Relaxed structures from a DFT study of interstitial F at the 1/2⟨111⟩ screw dislocation in W (Im-3m)

They can include metastable forms and reference structures, such as a clean host or a free molecule. Learned potentials proposed many of the starting structures, and made any amorphous part.

The defect in the dipole's cell (FW693), relaxed in PBEsol with the first 486 atoms held:
694
Lattice="27.0911 -24.573 1.3645 27.0911 24.573 -1.3645 0 0 8.1959" pbc="T T T"
W 27.739 21.22 -1.048
W 14.846 12.286 -0.56
W 38.057 12.286 -0.622
W 18.725 10.058 -0.394
W 34.188 10.056 -0.444
W 18.725 14.513 -0.394
W 34.188 14.516 -0.444
W 18.73 5.598 -0.292
W 22.596 7.825 -0.271
W 30.321 7.82 -0.297
W 26.46 10.053 -0.285
W 22.595 12.285 -0.315
W 30.324 12.285 -0.341
W 26.46 14.517 -0.285
W 22.596 16.746 -0.27
W 30.321 16.75 -0.297
W 26.457 5.587 -0.202
W 26.457 18.983 -0.201
W 30.312 21.222 -0.164
W 18.73 1.13 -0.056
W 9.648 3.382 -0.082
W 22.593 3.359 -0.137
W 26.447 1.117 -0.048
W 26.448 23.455 -0.047
W 9.663 7.834 0.073
W 18.719 -3.354 0.215
W 14.889 -1.138 0.218
W 13.558 5.616 0.33
W 13.552 10.061 0.293
W 4.501 -1.111 0.377
W 36.767 14.515 0.355
W 14.84 -5.6 0.491
W 8.349 1.134 0.536
W 17.436 7.83 0.506
W 17.432 12.285 0.46
W 32.9 12.285 0.502
W 32.897 16.749 0.546
W 4.494 3.365 0.618
W 21.306 10.056 0.584
W 29.036 10.053 0.603
W 25.172 12.285 0.616
W 21.306 14.514 0.584
W 29.035 14.518 0.603
W 13.577 1.143 0.677
W 17.444 3.369 0.681
W 21.307 5.595 0.679
W 29.031 5.586 0.688
W 25.172 7.822 0.658
W 25.172 16.748 0.659
W 29.031 18.985 0.689
W 10.966 -7.831 0.756
W 10.956 -3.378 0.835
W 25.167 3.355 0.781
W 25.166 21.217 0.783
W 21.302 1.125 0.865
W 29.02 1.113 0.852
W 8.365 5.604 0.854
W 7.092 -5.594 1.009
W 29.011 -3.359 1.044
W 17.446 -1.116 1.026
W 25.157 -1.118 0.955
W 25.147 -18.984 1.107
W 25.147 -5.588 1.108
W 21.292 -3.351 1.072
W 12.257 3.415 1.137
W 12.257 7.837 1.137
W 32.874 -18.973 1.198
W 29.008 -16.746 1.177
W 25.144 -14.517 1.191
W 21.28 -12.286 1.248
W 29.009 -12.286 1.222
W 25.144 -10.054 1.192
W 21.283 -7.821 1.204
W 29.009 -7.825 1.177
W 7.067 -1.116 1.246
W 32.879 -14.514 1.3
W 32.879 -10.059 1.301
W 17.422 -5.593 1.263
W 16.141 10.059 1.327
W 35.477 12.286 1.317
W 17.416 -10.056 1.35
W 13.556 -3.378 1.437
W 3.211 1.126 1.408
W 16.149 5.603 1.419
W 35.476 16.746 1.351
W 13.547 -12.287 1.528
W 36.758 -12.287 1.467
W 13.547 -7.831 1.515
W 20.017 7.828 1.501
W 23.884 10.054 1.53
W 31.611 10.053 1.461
W 20.015 12.285 1.454
W 27.748 12.285 1.518
W 23.884 14.516 1.531
W 31.611 14.518 1.461
W 10.935 1.141 1.594
W 7.069 3.37 1.591
W 23.882 5.591 1.617
W 27.747 7.82 1.56
W 27.747 16.75 1.561
W 23.882 18.98 1.618
W 31.605 18.983 1.552
W 16.163 1.133 1.737
W 20.019 3.365 1.655
W 27.739 3.351 1.683
W 27.739 21.22 1.684
W 9.673 -5.6 1.781
W 23.876 1.121 1.778
W 27.728 -23.452 1.859
W 20.012 -1.111 1.896
W 27.729 -1.121 1.861
W 10.956 5.617 1.943
W 27.721 -18.98 2.021
W 27.722 -5.591 2.021
W 23.865 -3.352 1.955
W 23.857 -16.751 2.078
W 31.587 -16.744 2.137
W 27.72 -14.516 2.108
W 23.856 -12.286 2.12
W 27.72 -10.055 2.108
W 23.857 -7.821 2.079
W 31.587 -7.828 2.138
W 19.999 -5.588 2.088
W 5.793 -3.355 2.058
W 16.145 -3.365 2.138
W 9.624 -1.138 2.056
W 38.057 12.286 2.11
W 19.993 -14.518 2.177
W 31.589 -12.286 2.185
W 19.993 -10.054 2.177
W 1.929 -1.114 2.218
W 14.85 7.834 2.201
W 14.846 12.286 2.172
W 35.463 -14.513 2.311
W 16.127 -12.286 2.321
W 35.463 -10.06 2.311
W 16.128 -7.826 2.288
W 5.783 1.13 2.329
W 52.247 1.117 2.321
W 18.725 10.058 2.338
W 34.188 10.056 2.288
W 18.725 14.513 2.338
W 34.188 14.516 2.288
W 14.865 3.382 2.354
W 18.73 5.598 2.44
W 30.321 7.82 2.435
W 26.46 10.053 2.447
W 22.595 12.285 2.417
W 30.324 12.285 2.391
W 26.46 14.517 2.447
W 30.321 16.75 2.435
W 39.348 -12.287 2.501
W 12.256 -10.059 2.502
W 12.257 -5.603 2.502
W 12.258 -1.144 2.499
W 26.457 5.587 2.53
W 22.596 7.825 2.461
W 22.596 16.746 2.462
W 26.457 18.983 2.531
W 9.648 3.382 2.65
W 22.593 3.359 2.595
W 30.312 21.222 2.568
W 18.73 1.13 2.676
W 26.447 1.117 2.684
W 26.448 23.455 2.685
W 22.584 -1.114 2.787
W 9.663 7.834 2.805
W 26.437 -21.217 2.856
W 8.368 -3.366 2.867
W 18.719 -3.354 2.947
W 26.438 -3.355 2.857
W 30.297 -18.976 2.959
W 26.432 -16.749 2.979
W 22.568 -14.518 3.035
W 26.432 -12.285 3.023
W 22.568 -10.053 3.035
W 26.432 -7.823 2.98
W 22.573 -5.587 2.95
W 30.297 -5.596 2.959
W 14.889 -1.138 2.95
W 13.552 10.061 3.025
W 34.168 -16.743 3.132
W 30.298 -14.515 3.054
W 18.704 -12.286 3.137
W 30.298 -10.057 3.055
W 18.707 -7.823 3.093
W 4.501 -1.111 3.109
W 13.558 5.616 3.062
W 36.767 14.515 3.087
W 34.172 -12.286 3.178
W 14.84 -5.6 3.223
W 17.436 7.83 3.238
W 17.432 12.285 3.192
W 32.9 12.285 3.234
W 38.052 -14.512 3.345
W 14.837 -10.058 3.283
W 8.349 1.134 3.268
W 21.306 10.056 3.316
W 29.036 10.053 3.335
W 25.172 12.285 3.348
W 21.306 14.514 3.316
W 29.035 14.518 3.335
W 32.897 16.749 3.278
W 13.577 1.143 3.409
W 4.494 3.365 3.35
W 17.444 3.369 3.413
W 21.307 5.595 3.411
W 29.031 5.586 3.42
W 25.172 7.822 3.39
W 25.172 16.748 3.391
W 29.031 18.985 3.421
W 10.966 -7.831 3.488
W 25.167 3.355 3.513
W 25.166 21.217 3.515
W 10.956 -3.378 3.567
W 21.302 1.125 3.597
W 29.02 1.113 3.584
W 8.365 5.604 3.586
W 7.092 -5.594 3.741
W 25.157 -1.118 3.687
W 29.011 -21.213 3.774
W 25.147 -18.984 3.839
W 25.147 -5.588 3.84
W 21.292 -3.351 3.804
W 29.011 -3.359 3.776
W 17.446 -1.116 3.758
W 32.874 -18.973 3.93
W 29.008 -16.746 3.909
W 25.144 -14.517 3.923
W 25.144 -10.054 3.924
W 21.283 -7.821 3.936
W 29.009 -7.825 3.909
W 12.257 3.415 3.869
W 12.257 7.837 3.869
W 32.879 -14.514 4.032
W 21.28 -12.286 3.98
W 29.009 -12.286 3.954
W 32.879 -10.059 4.033
W 17.422 -5.593 3.995
W 7.067 -1.116 3.978
W 35.477 12.286 4.049
W 17.416 -10.056 4.082
W 3.211 1.126 4.14
W 16.141 10.059 4.059
W 35.476 16.746 4.083
W 36.758 -12.287 4.199
W 13.547 -7.831 4.247
W 13.556 -3.378 4.169
W 16.149 5.603 4.151
W 20.017 7.828 4.233
W 31.611 10.053 4.193
W 20.015 12.285 4.186
W 31.611 14.518 4.193
W 13.547 -12.287 4.26
W 10.935 1.141 4.326
W 7.069 3.37 4.323
W 23.882 5.591 4.349
W 27.747 7.82 4.292
W 23.884 10.054 4.262
W 27.748 12.285 4.25
W 23.884 14.516 4.263
W 27.747 16.75 4.293
W 31.605 18.983 4.283
W 20.019 3.365 4.387
W 27.739 3.351 4.415
W 23.882 18.98 4.35
W 27.739 21.22 4.416
W 9.673 -5.6 4.513
W 16.163 1.133 4.469
W 23.876 1.121 4.51
W 27.728 -23.452 4.591
W 20.012 -1.111 4.628
W 27.729 -1.121 4.593
W 23.865 -3.352 4.687
W 10.956 5.617 4.675
W 27.721 -18.98 4.753
W 23.857 -16.751 4.81
W 27.72 -14.516 4.84
W 27.72 -10.055 4.84
W 23.857 -7.821 4.811
W 19.999 -5.588 4.82
W 27.722 -5.591 4.753
W 5.793 -3.355 4.79
W 9.624 -1.138 4.788
W 38.057 12.286 4.842
W 31.587 -16.744 4.869
W 19.993 -14.518 4.909
W 23.856 -12.286 4.852
W 31.589 -12.286 4.917
W 19.993 -10.054 4.909
W 31.587 -7.828 4.87
W 16.145 -3.365 4.87
W 14.85 7.834 4.933
W 14.846 12.286 4.904
W 35.463 -14.513 5.043
W 35.463 -10.06 5.043
W 16.128 -7.827 5.02
W 1.929 -1.114 4.95
W 34.188 10.056 5.02
W 34.188 14.516 5.02
W 16.127 -12.286 5.053
W 5.783 1.13 5.061
W 52.247 1.117 5.053
W 14.865 3.382 5.086
W 18.725 10.058 5.07
W 22.595 12.285 5.149
W 30.324 12.285 5.123
W 18.725 14.513 5.07
W 39.348 -12.287 5.233
W 12.256 -10.059 5.234
W 12.257 -5.603 5.234
W 12.258 -1.144 5.231
W 18.73 5.598 5.172
W 22.596 7.825 5.193
W 30.321 7.82 5.167
W 26.46 10.053 5.179
W 26.46 14.517 5.179
W 22.596 16.746 5.194
W 30.321 16.75 5.167
W 22.593 3.359 5.327
W 26.457 5.587 5.262
W 26.457 18.983 5.263
W 30.312 21.222 5.3
W 18.73 1.13 5.408
W 26.447 1.117 5.416
W 9.648 3.382 5.382
W 26.448 23.455 5.417
W 22.584 -1.114 5.519
W 9.663 7.834 5.537
W 26.437 -21.217 5.588
W 8.368 -3.366 5.599
W 26.438 -3.355 5.589
W 30.297 -18.976 5.691
W 26.432 -16.749 5.711
W 26.432 -7.823 5.712
W 22.573 -5.587 5.682
W 30.297 -5.596 5.691
W 18.719 -3.354 5.679
W 14.889 -1.138 5.682
W 22.568 -14.518 5.767
W 30.298 -14.515 5.786
W 26.432 -12.285 5.755
W 22.568 -10.053 5.767
W 30.298 -10.057 5.786
W 18.707 -7.823 5.825
W 4.501 -1.111 5.841
W 13.558 5.616 5.794
W 13.552 10.061 5.757
W 36.767 14.515 5.819
W 34.168 -16.743 5.864
W 18.704 -12.286 5.869
W 34.172 -12.286 5.91
W 17.432 12.285 5.924
W 14.837 -10.058 6.015
W 14.84 -5.6 5.955
W 8.349 1.134 6
W 17.436 7.83 5.97
W 21.306 10.056 6.048
W 32.9 12.285 5.966
W 21.306 14.514 6.048
W 32.897 16.749 6.01
W 38.052 -14.512 6.077
W 13.577 1.143 6.141
W 4.494 3.365 6.082
W 17.444 3.369 6.145
W 21.307 5.595 6.143
W 25.172 7.822 6.122
W 29.036 10.053 6.067
W 25.172 12.285 6.08
W 29.035 14.518 6.067
W 25.172 16.748 6.123
W 10.966 -7.831 6.22
W 25.167 3.355 6.245
W 29.031 5.586 6.152
W 29.031 18.985 6.153
W 25.166 21.217 6.247
W 10.956 -3.378 6.299
W 21.302 1.125 6.329
W 29.02 1.113 6.316
W 8.365 5.604 6.318
W 25.157 -1.118 6.419
W 29.011 -21.213 6.506
W 7.092 -5.594 6.473
W 21.292 -3.351 6.536
W 29.011 -3.359 6.508
W 17.446 -1.116 6.49
W 25.147 -18.984 6.571
W 29.008 -16.746 6.641
W 29.009 -7.825 6.641
W 25.147 -5.588 6.572
W 12.257 3.415 6.601
W 12.257 7.837 6.601
W 32.874 -18.973 6.662
W 25.144 -14.517 6.655
W 21.28 -12.286 6.712
W 29.009 -12.286 6.686
W 25.144 -10.054 6.655
W 21.283 -7.821 6.668
W 17.422 -5.593 6.727
W 7.067 -1.116 6.71
W 32.879 -14.514 6.764
W 17.416 -10.056 6.814
W 32.879 -10.059 6.765
W 16.141 10.059 6.791
W 35.477 12.286 6.781
W 35.476 16.746 6.815
W 36.758 -12.287 6.931
W 13.556 -3.378 6.901
W 3.211 1.126 6.872
W 16.149 5.603 6.883
W 31.611 10.053 6.925
W 20.015 12.285 6.918
W 31.611 14.518 6.926
W 13.547 -12.287 6.992
W 13.547 -7.831 6.979
W 20.017 7.828 6.965
W 27.747 7.82 7.024
W 23.884 10.054 6.994
W 27.748 12.285 6.982
W 23.884 14.516 6.995
W 27.747 16.75 7.025
W 31.605 18.983 7.016
W 10.935 1.141 7.058
W 7.069 3.37 7.055
W 20.019 3.365 7.119
W 27.739 3.351 7.147
W 23.882 5.591 7.081
W 23.882 18.98 7.082
W 9.673 -5.6 7.245
W 16.163 1.133 7.201
W 23.876 1.121 7.242
W 27.728 -23.452 7.323
W 27.729 -1.121 7.325
W 23.865 -3.352 7.419
W 20.012 -1.111 7.36
W 10.956 5.617 7.407
W 27.721 -18.98 7.485
W 23.857 -16.751 7.542
W 23.857 -7.821 7.543
W 27.722 -5.591 7.485
W 5.793 -3.355 7.522
W 9.624 -1.138 7.52
W 31.587 -16.744 7.601
W 19.993 -14.518 7.641
W 27.72 -14.516 7.572
W 23.856 -12.286 7.584
W 31.589 -12.286 7.649
W 19.993 -10.054 7.641
W 27.72 -10.055 7.572
W 31.587 -7.828 7.602
W 19.999 -5.588 7.552
W 16.145 -3.365 7.602
W 1.929 -1.114 7.682
W 14.85 7.834 7.665
W 35.463 -14.513 7.775
W 16.127 -12.286 7.785
W 35.463 -10.06 7.775
W 16.128 -7.827 7.752
W 5.783 1.13 7.793
W 52.247 1.117 7.785
W 14.865 3.382 7.819
W 39.348 -12.287 7.966
W 12.256 -10.059 7.966
W 12.257 -5.603 7.966
W 12.258 -1.144 7.963
W 26.437 -21.217 8.32
W 8.368 -3.366 8.331
W 26.438 -3.355 8.321
W 22.584 -1.114 8.251
W 30.297 -18.976 8.423
W 26.432 -16.749 8.443
W 26.432 -7.823 8.444
W 22.573 -5.587 8.414
W 30.297 -5.596 8.423
W 22.568 -14.518 8.499
W 30.298 -14.515 8.518
W 26.432 -12.285 8.487
W 22.568 -10.053 8.499
W 30.298 -10.057 8.519
W 34.168 -16.743 8.596
W 18.704 -12.286 8.601
W 34.172 -12.286 8.642
W 18.707 -7.823 8.557
W 14.837 -10.058 8.748
W 38.052 -14.512 8.809
W 29.011 -21.213 9.238
W 30.309 3.351 -0.161
W 44.519 5.605 -0.091
W 40.64 3.39 0.134
W 34.157 -3.371 0.224
W 38.006 -1.155 0.214
W 40.637 7.836 0.169
W 47.115 -3.37 0.273
W 43.276 -1.158 0.307
W 50.969 -1.122 0.409
W 36.757 5.606 0.449
W 36.766 10.06 0.363
W 47.111 1.11 0.529
W 38.051 -10.065 0.61
W 38.041 -5.623 0.561
W 32.895 7.824 0.552
W 36.714 1.137 0.715
W 32.88 3.355 0.704
W 47.093 5.592 0.728
W 21.31 18.974 0.673
W 41.941 -7.845 0.817
W 43.242 3.372 0.788
W 41.961 -3.429 0.908
W 43.219 7.832 0.936
W 32.87 -1.132 0.967
W 45.824 -5.605 1.054
W 39.348 10.061 1.146
W 21.284 -16.749 1.206
W 32.873 -5.6 1.197
W 49.687 -3.362 1.224
W 39.346 5.606 1.173
W 36.734 -3.389 1.263
W 45.833 -1.133 1.286
W 39.283 1.156 1.266
W 16.141 14.509 1.322
W 17.417 -14.515 1.355
W 36.752 -7.839 1.43
W 49.679 1.114 1.42
W 35.473 7.829 1.364
W 42.066 1.13 1.506
W 35.451 3.367 1.526
W 20.018 16.742 1.496
W 45.817 3.358 1.585
W 31.602 5.589 1.557
W 40.643 -10.065 1.652
W 40.646 -5.636 1.665
W 40.628 -1.352 1.707
W 31.587 1.111 1.748
W 44.529 -7.838 1.858
W 35.44 -1.136 1.909
W 41.932 5.607 1.883
W 41.928 10.06 1.927
W 23.867 -21.22 1.955
W 31.584 -3.367 1.984
W 44.543 -3.379 2.012
W 38.056 7.835 2.143
W 35.452 -5.606 2.212
W 48.399 -1.129 2.223
W 38.035 3.387 2.263
W 44.553 1.115 2.397
W 48.388 3.353 2.44
W 34.178 5.595 2.392
W 39.344 -7.847 2.489
W 39.329 -3.444 2.47
W 34.142 1.115 2.621
W 30.309 3.351 2.571
W 44.516 5.599 2.639
W 43.241 -5.612 2.754
W 30.301 -1.126 2.776
W 38.007 -1.145 2.942
W 40.639 3.374 2.859
W 40.638 7.834 2.9
W 22.575 -18.984 2.952
W 34.158 -3.371 2.956
W 47.115 -3.369 3.006
W 43.279 -1.155 3.042
W 18.709 -16.746 3.1
W 34.167 -7.832 3.131
W 50.968 -1.122 3.141
F 40.726 0.297 3.114
W 36.766 10.059 3.094
W 36.758 5.606 3.179
W 38.051 -10.065 3.342
W 38.04 -5.626 3.295
W 47.11 1.112 3.261
W 32.895 7.825 3.283
W 36.672 1.142 3.445
W 32.874 3.356 3.436
W 21.31 18.974 3.404
W 41.94 -7.84 3.55
W 43.247 3.382 3.518
W 47.094 5.594 3.459
W 41.957 -3.395 3.652
W 32.869 -1.132 3.699
W 43.22 7.833 3.667
W 45.825 -5.605 3.786
W 21.285 -16.749 3.937
W 32.873 -5.6 3.929
W 39.345 5.613 3.905
W 39.348 10.061 3.877
W 36.736 -3.381 3.999
W 49.686 -3.362 3.955
W 45.832 -1.135 4.022
W 17.416 -14.515 4.087
W 35.473 7.831 4.095
W 16.141 14.509 4.054
W 36.751 -7.839 4.162
W 49.679 1.114 4.15
W 39.12 1.213 4.182
W 20.019 16.741 4.228
W 35.438 3.375 4.26
W 45.821 3.362 4.32
W 31.602 5.589 4.289
W 40.642 -10.065 4.383
W 40.646 -5.624 4.399
W 42.043 1.26 4.448
W 31.586 1.111 4.482
W 44.527 -7.836 4.589
W 35.434 -1.134 4.646
W 41.931 5.606 4.618
W 23.868 -21.22 4.687
W 31.583 -3.366 4.716
W 44.539 -3.377 4.749
W 40.665 -1.213 4.655
W 41.928 10.061 4.658
W 35.453 -5.606 4.944
W 38.056 7.835 4.875
W 48.398 -1.129 4.955
W 38.009 3.409 5.008
W 44.557 1.126 5.132
W 34.174 5.598 5.125
W 39.345 -7.843 5.22
W 39.346 -3.416 5.203
W 48.389 3.353 5.171
W 30.309 3.351 5.303
W 34.15 1.115 5.356
W 44.515 5.602 5.371
W 43.242 -5.614 5.482
W 30.301 -1.126 5.508
W 40.636 3.405 5.602
W 40.637 7.836 5.633
W 22.575 -18.984 5.683
W 34.157 -3.372 5.688
W 47.116 -3.37 5.738
W 38.003 -1.151 5.679
W 18.71 -16.745 5.831
W 43.264 -1.141 5.773
W 36.766 10.059 5.826
W 34.167 -7.832 5.863
W 50.969 -1.122 5.873
W 36.749 5.616 5.916
W 38.042 -5.623 6.025
W 47.119 1.112 5.994
W 32.894 7.825 6.016
W 38.05 -10.065 6.073
W 21.31 18.974 6.136
W 36.699 1.134 6.186
W 32.878 3.354 6.169
W 47.093 5.593 6.192
W 41.94 -7.842 6.281
W 43.25 3.397 6.269
W 41.961 -3.406 6.386
W 32.871 -1.132 6.432
W 43.219 7.832 6.399
W 45.827 -5.606 6.518
W 39.343 5.614 6.64
W 39.347 10.061 6.61
W 21.285 -16.749 6.669
W 32.873 -5.6 6.661
W 36.735 -3.386 6.729
W 49.686 -3.362 6.687
W 17.417 -14.514 6.819
W 45.833 -1.135 6.752
W 39.301 1.152 6.806
W 35.473 7.831 6.829
W 16.141 14.508 6.786
W 36.752 -7.838 6.895
W 49.678 1.114 6.884
W 35.45 3.369 6.991
W 31.602 5.589 7.021
W 20.019 16.741 6.96
W 40.642 -10.065 7.115
W 40.647 -5.626 7.13
W 41.991 1.149 7.073
W 45.818 3.359 7.051
W 31.588 1.112 7.212
W 44.529 -7.837 7.32
W 40.653 -1.191 7.296
W 23.868 -21.22 7.419
W 31.584 -3.366 7.448
W 35.434 -1.135 7.376
W 41.932 5.612 7.351
W 41.928 10.06 7.39
W 44.543 -3.379 7.474
W 38.057 7.836 7.609
W 35.452 -5.606 7.675
W 48.399 -1.13 7.688
W 38.03 3.391 7.727
W 44.564 1.116 7.849
W 39.338 -3.431 7.927
W 48.388 3.353 7.904
W 34.176 5.595 7.857
W 39.345 -7.844 7.952
W 34.154 1.115 8.089
W 43.247 -5.625 8.212
W 30.301 -1.126 8.24
W 22.575 -18.984 8.415
W 18.708 -16.746 8.562
W 34.167 -7.832 8.595
